Relaxed point defects in CaBe2SiCu2 (Cmmm)

Each is one defect in a periodic cell, named by the atoms that it adds and removes. Nearby atoms may have rearranged, and its site needn't be the most stable one. Unless it was free, the lattice is the bulk crystal's, which may come from another functional.

One Ca vacancy (Be24Ca11Cu24Si12), relaxed in PBEsol:
71
Lattice="5.0392 -8.4333 0 0 -16.8665 0 0 0 -11.1419" pbc="T T T"
Cu 3.773 -18.972 -9.316
Si 2.53 -16.867 -9.268
Cu 3.773 -14.761 -9.316
Si 0 -12.669 -9.32
Cu 1.267 -10.539 -9.316
Si 2.51 -8.433 -9.268
Cu 1.267 -6.328 -9.316
Si 0 -4.198 -9.32
Cu 1.258 -18.968 -9.245
Cu 1.258 -14.766 -9.245
Cu 3.781 -10.534 -9.245
Cu 3.781 -6.332 -9.245
Ca 0 0 -7.454
Be 2.531 -18.279 -7.425
Be 2.531 -15.454 -7.425
Be 0 -14.049 -7.418
Ca 2.52 -12.65 -7.434
Be 0 -11.243 -7.448
Be 2.508 -9.846 -7.425
Ca 0 -8.433 -7.436
Be 2.508 -7.021 -7.425
Be 0 -5.624 -7.448
Ca 2.52 -4.217 -7.434
Be 0 -2.817 -7.418
Cu 1.261 -18.974 -5.571
Cu 3.781 -18.977 -5.571
Si 2.514 -16.867 -5.571
Cu 1.261 -14.759 -5.571
Cu 3.781 -14.756 -5.571
Si 0 -12.645 -5.571
Cu 1.258 -10.543 -5.571
Cu 3.778 -10.541 -5.571
Si 2.525 -8.433 -5.571
Cu 1.258 -6.323 -5.571
Cu 3.778 -6.325 -5.571
Si 0 -4.222 -5.571
Be 2.531 -18.279 -3.717
Be 2.531 -15.454 -3.717
Be 0 -14.049 -3.724
Ca 2.52 -12.65 -3.708
Be 0 -11.243 -3.694
Be 2.508 -9.846 -3.717
Ca 0 -8.433 -3.706
Be 2.508 -7.021 -3.717
Be 0 -5.624 -3.694
Ca 2.52 -4.217 -3.708
Be 0 -2.817 -3.724
Ca 0 0 -3.687
Cu 1.258 -18.968 -1.897
Si 2.53 -16.867 -1.873
Cu 1.258 -14.766 -1.897
Cu 3.781 -10.534 -1.897
Si 2.51 -8.433 -1.873
Cu 3.781 -6.332 -1.897
Cu 3.773 -18.972 -1.826
Cu 3.773 -14.761 -1.826
Si 0 -12.669 -1.822
Cu 1.267 -10.539 -1.826
Cu 1.267 -6.328 -1.826
Si 0 -4.198 -1.822
Be 2.279 -18.162 0
Be 2.279 -15.571 0
Be 0 -14.373 0
Ca 2.52 -12.65 0
Be 0 -11.25 0
Be 2.76 -9.729 0
Ca 0 -8.433 0
Be 2.76 -7.138 0
Be 0 -5.616 0
Ca 2.52 -4.217 0
Be 0 -2.494 0

One Cu vacancy (Be24Ca12Cu23Si12), relaxed in PBEsol:
71
Lattice="5.0392 -8.4333 0 0 -16.8665 0 0 0 -11.1419" pbc="T T T"
Ca 0.02 -16.833 -11.13
Be 5.015 -14.079 -11.138
Ca 2.5 -12.683 -11.13
Be 5.006 -11.214 -11.14
Be 2.553 -9.87 -11.14
Be 2.544 -7.004 -11.138
Cu 3.789 -23.136 -9.285
Si 4.988 -21.073 -9.285
Cu 1.247 -18.95 -9.285
Cu 3.779 -18.975 -9.285
Si 2.571 -16.876 -9.285
Cu 3.77 -14.814 -9.285
Si 5.01 -12.661 -9.285
Cu 1.272 -10.566 -9.285
Cu 3.779 -10.542 -9.285
Si 2.549 -8.422 -9.285
Cu 1.26 -6.325 -9.285
Be 4.976 -22.44 -7.404
Be 5.032 -19.687 -7.426
Be 2.526 -18.263 -7.426
Ca 0.02 -16.833 -7.439
Be 2.583 -15.51 -7.404
Be 5.015 -14.079 -7.432
Ca 2.5 -12.683 -7.439
Be 5.006 -11.214 -7.429
Be 2.553 -9.87 -7.429
Ca 0.037 -8.45 -7.425
Be 2.544 -7.004 -7.432
Ca 2.482 -4.199 -7.425
Si 5.033 -21.073 -5.556
Cu 3.779 -18.975 -5.566
Si 2.526 -16.877 -5.556
Cu 1.26 -14.758 -5.632
Cu 3.783 -14.76 -5.55
Si 5.034 -12.648 -5.576
Cu 1.262 -10.543 -5.577
Cu 3.779 -10.542 -5.566
Si 2.525 -8.435 -5.576
Cu 1.26 -6.325 -5.579
Cu 3.776 -6.323 -5.55
Cu 1.258 -2.107 -5.577
Be 5.034 -19.659 -3.714
Be 2.525 -18.291 -3.714
Ca 5.035 -16.859 -3.714
Be 2.474 -15.431 -3.714
Be 0.046 -14.086 -3.714
Ca 2.524 -12.643 -3.714
Be 2.518 -9.848 -3.714
Ca 5.035 -8.44 -3.714
Be 2.511 -7.03 -3.714
Be 0.009 -5.62 -3.714
Ca 2.524 -4.224 -3.714
Be 0.002 -2.802 -3.714
Si 5.033 -21.073 -1.871
Cu 3.779 -18.975 -1.862
Si 2.526 -16.877 -1.871
Cu 3.783 -14.76 -1.878
Si 5.034 -12.648 -1.852
Cu 1.262 -10.543 -1.851
Cu 3.779 -10.542 -1.862
Si 2.525 -8.435 -1.852
Cu 3.776 -6.323 -1.878
Cu 1.258 -2.107 -1.851
Cu 1.26 -14.758 -1.796
Cu 1.26 -6.325 -1.849
Be 4.976 -22.44 -0.024
Be 5.032 -19.687 -0.002
Be 2.526 -18.263 -0.002
Be 2.583 -15.51 -0.024
Ca 0.037 -8.45 -0.003
Ca 2.482 -4.199 -0.003

One Be vacancy (Be23Ca12Cu24Si12), relaxed in PBEsol:
71
Lattice="5.0392 -8.4333 0 0 -16.8665 0 0 0 -11.1419" pbc="T T T"
Cu 1.259 -18.963 -9.288
Cu 3.778 -18.974 -9.284
Si 2.508 -16.856 -9.286
Cu 3.781 -14.754 -9.28
Cu 1.269 -14.748 -9.251
Si 0 -12.667 -9.323
Cu 1.261 -10.541 -9.284
Cu 3.78 -10.53 -9.288
Si 2.532 -8.423 -9.286
Cu 1.258 -6.321 -9.28
Cu 3.77 -6.314 -9.251
Si 0 -4.206 -9.299
Ca 2.523 -21.081 -7.438
Be 2.52 -18.284 -7.425
Ca 0 -16.857 -7.424
Be 2.535 -15.457 -7.414
Be 0 -14.048 -7.425
Ca 2.517 -12.647 -7.438
Be 0 -11.262 -7.445
Be 2.52 -9.851 -7.425
Ca 0 -8.443 -7.44
Be 2.505 -7.024 -7.414
Be 0 -5.625 -7.432
Be 0 -2.797 -7.431
Cu 3.778 -23.186 -5.571
Cu 3.782 -18.981 -5.571
Si 2.526 -16.869 -5.571
Cu 1.261 -14.752 -5.571
Cu 3.784 -14.756 -5.571
Si 0 -12.64 -5.571
Cu 1.257 -10.548 -5.571
Cu 3.78 -10.541 -5.571
Si 2.514 -8.436 -5.571
Cu 1.256 -6.323 -5.571
Si 0 -4.212 -5.571
Cu 1.259 -2.107 -5.571
Ca 2.523 -21.081 -3.704
Be 2.52 -18.284 -3.717
Ca 0 -16.857 -3.718
Be 2.535 -15.457 -3.728
Be 0 -14.048 -3.717
Ca 2.517 -12.647 -3.704
Be 0 -11.262 -3.696
Be 2.52 -9.851 -3.717
Ca 0 -8.443 -3.702
Be 2.505 -7.024 -3.728
Be 0 -5.625 -3.71
Be 0 -2.797 -3.711
Cu 1.259 -18.963 -1.854
Cu 3.778 -18.974 -1.858
Si 2.508 -16.856 -1.856
Cu 3.781 -14.754 -1.862
Cu 1.269 -14.748 -1.89
Cu 1.261 -10.541 -1.858
Cu 3.78 -10.53 -1.854
Si 2.532 -8.423 -1.856
Cu 1.258 -6.321 -1.862
Cu 3.77 -6.314 -1.89
Si 0 -12.667 -1.819
Si 0 -4.206 -1.843
Ca 2.581 -21.119 0
Be 2.506 -18.281 0
Ca 0 -16.724 0
Be 2.608 -15.486 0
Ca 2.458 -12.685 0
Be 0 -11.201 0
Be 2.533 -9.848 0
Ca 0 -8.451 0
Be 2.431 -7.053 0
Be 0 -5.649 0
Be 0 -2.755 0

One Si vacancy (Be24Ca12Cu24Si11), relaxed in PBEsol:
71
Lattice="5.0392 -8.4333 0 0 -16.8665 0 0 0 -11.1419" pbc="T T T"
Ca 0.04 -16.867 -11.112
Ca 4.999 -16.867 -11.112
Cu 3.797 -23.213 -9.285
Cu 3.736 -19.046 -9.285
Cu 1.303 -14.687 -9.285
Cu 3.736 -14.687 -9.285
Si 0 -12.65 -9.285
Cu 1.242 -10.52 -9.285
Cu 3.797 -10.52 -9.285
Si 2.52 -8.433 -9.285
Cu 1.242 -6.346 -9.285
Si 0 -4.217 -9.285
Cu 1.303 -2.179 -9.285
Ca 0.04 -16.867 -7.457
Ca 4.999 -16.867 -7.457
Be 5.003 -19.663 -7.426
Be 2.52 -18.379 -7.428
Be 2.52 -15.354 -7.428
Be 0.036 -14.07 -7.426
Be 5.003 -14.07 -7.426
Ca 2.52 -12.608 -7.428
Be 2.52 -9.816 -7.427
Be 2.52 -7.051 -7.427
Ca 2.52 -4.259 -7.428
Be 0.036 -2.796 -7.426
Si 2.52 -16.867 -5.635
Si 0 -12.65 -5.574
Cu 1.257 -10.537 -5.579
Cu 3.782 -10.537 -5.579
Si 2.52 -8.433 -5.567
Cu 1.257 -6.33 -5.579
Cu 3.782 -6.33 -5.579
Si 0 -4.217 -5.574
Cu 3.78 -18.98 -5.548
Cu 1.259 -14.753 -5.548
Cu 3.78 -14.753 -5.548
Cu 1.259 -2.114 -5.548
Be 5.017 -22.496 -3.714
Ca 2.52 -21.07 -3.714
Be 2.52 -18.246 -3.714
Be 2.52 -15.487 -3.714
Ca 2.52 -12.663 -3.714
Be 0.022 -11.237 -3.714
Be 5.017 -11.237 -3.714
Be 2.52 -9.863 -3.714
Ca 0.004 -8.433 -3.714
Ca 5.035 -8.433 -3.714
Be 2.52 -7.004 -3.714
Be 0.022 -5.63 -3.714
Cu 3.78 -18.98 -1.88
Cu 1.259 -14.753 -1.88
Cu 3.78 -14.753 -1.88
Si 0 -12.65 -1.853
Si 2.52 -8.433 -1.861
Si 0 -4.217 -1.853
Cu 1.259 -2.114 -1.88
Si 2.52 -16.867 -1.793
Cu 1.257 -10.537 -1.849
Cu 3.782 -10.537 -1.849
Cu 1.257 -6.33 -1.849
Cu 3.782 -6.33 -1.849
Be 5.003 -19.663 -0.002
Be 2.52 -18.379 0
Be 2.52 -15.354 0
Be 0.036 -14.07 -0.002
Be 5.003 -14.07 -0.002
Ca 2.52 -12.608 0
Be 2.52 -9.816 -0.001
Be 2.52 -7.051 -0.001
Ca 2.52 -4.259 0
Be 0.036 -2.796 -0.002
